Relaxed structures: In0.9375Ga0.0625As/In0.25Al0.75As0.25Sb0.75 on In0.625Al0.375As(001)

Each layer is strained to the substrate's lattice, and an alloy is one quasirandom cell.

Bulk In0.25Al0.75As0.25Sb0.75, strained in its (001) plane (12 Al, 4 As, 4 In and 12 Sb atoms), relaxed in r2SCAN+rVV10:
32
Lattice="8.3835 0 0 0 8.3835 0 0 0 12.6547" pbc="T T T"
Al 0.082 4.236 0.929
Al 4.113 4.233 0.895
In 4.305 8.356 0.874
In 8.249 8.353 0.929
Sb 6.261 4.205 2.441
As 2.126 4.298 2.358
Sb 2.115 8.298 2.508
As 6.239 8.377 2.628
Al 6.181 2.036 3.999
In 2.182 2.223 3.998
Al 2.207 6.162 3.999
Al 6.18 6.349 3.999
As 4.207 6.263 5.484
Sb 8.376 6.268 5.469
As 4.287 2.099 5.575
Sb 8.291 2.1 5.575
Al 4.245 4.203 6.907
Al 4.216 8.353 6.909
Al 8.344 4.219 7.096
Al 8.37 8.344 7.094
Sb 2.148 4.267 8.523
Sb 6.241 4.199 8.631
Sb 2.148 8.302 8.553
Sb 6.245 8.375 8.664
In 2.108 2.098 10.237
Al 6.276 2.132 10.247
Al 2.114 6.28 10.222
Al 6.274 6.253 10.243
Sb 0.001 6.209 11.817
Sb 4.192 6.203 11.819
Sb 4.272 2.191 11.924
Sb 8.305 2.184 11.93

A superlattice of the two layers (17 Al, 32 As, 1 Ga, 30 In and 16 Sb atoms), relaxed in r2SCAN:
96
Lattice="8.3835 0 0 0 8.3835 0 0 0 37.5816" pbc="T T T"
In 4.177 8.366 0.602
In 4.232 4.199 0.652
In 0.034 8.357 0.797
In 8.353 4.211 0.857
As 2.16 0.01 2.299
As 2.155 4.174 2.284
As 6.232 4.204 2.343
As 6.243 8.364 2.253
In 6.262 2.068 3.85
In 2.13 6.278 3.846
In 2.129 2.099 3.897
In 6.259 6.31 3.875
As 8.363 2.092 5.424
As 0.008 6.288 5.39
As 4.219 2.091 5.483
As 4.188 6.288 5.453
In 4.218 4.208 7.03
In 8.359 4.21 6.989
In 4.214 8.364 7.029
In 8.362 8.362 6.987
As 2.085 0.001 8.529
As 2.086 4.189 8.541
As 6.299 4.29 8.634
As 6.298 8.284 8.623
In 2.092 2.086 10.093
In 6.29 2.09 10.093
In 2.093 6.297 10.092
Ga 6.29 6.293 10.092
As 4.29 6.306 11.558
As 8.284 6.307 11.556
As 0 2.079 11.65
As 4.19 2.08 11.651
In 8.378 4.217 13.137
In 4.194 4.217 13.151
In 4.226 8.362 13.213
In 8.347 8.361 13.204
As 2.085 4.22 14.709
As 6.295 4.188 14.695
As 2.088 8.365 14.748
As 6.294 0.01 14.837
In 2.077 2.112 16.284
In 6.303 2.169 16.342
In 6.302 6.224 16.309
In 2.078 6.281 16.328
As 0.017 2.206 17.936
As 4.171 2.214 17.868
As 4.201 6.189 17.86
As 8.369 6.195 17.923
In 4.272 0.006 19.291
Al 4.111 4.209 19.305
In 8.276 0.002 19.394
Al 0.085 4.212 19.379
As 2.137 4.293 20.798
Sb 6.251 4.178 20.869
As 6.223 0.012 21.041
Sb 2.128 8.303 20.982
Al 6.175 2.033 22.444
Al 2.213 6.149 22.443
Al 6.175 6.347 22.403
In 2.185 2.237 22.454
As 4.217 6.263 23.919
Sb 8.367 6.266 23.894
As 4.29 2.1 24.027
Sb 8.287 2.1 24.019
Al 4.247 4.207 25.352
Al 4.22 8.351 25.35
Al 8.34 4.223 25.535
Al 8.368 8.338 25.527
Sb 2.145 4.264 26.965
Sb 2.147 8.295 26.989
Sb 6.241 4.202 27.077
Sb 6.248 8.376 27.105
In 2.107 2.089 28.682
Al 6.277 2.132 28.692
Al 2.114 6.277 28.663
Al 6.274 6.257 28.686
Sb 0.001 6.212 30.258
Sb 4.194 6.204 30.262
Sb 4.276 2.189 30.373
Sb 8.302 2.181 30.379
Al 0.077 4.24 32.023
Al 4.119 4.236 31.995
In 8.24 8.348 32.036
In 4.303 8.352 31.984
As 2.123 4.299 33.441
Sb 6.264 4.215 33.552
Sb 2.108 8.294 33.617
As 6.237 8.365 33.748
Al 6.183 2.036 35.101
In 2.173 2.232 35.093
Al 2.203 6.148 35.096
Al 6.185 6.344 35.145
As 4.281 2.115 36.638
Sb 0.02 6.252 36.586
As 4.178 6.253 36.573
Sb 8.288 2.119 36.664
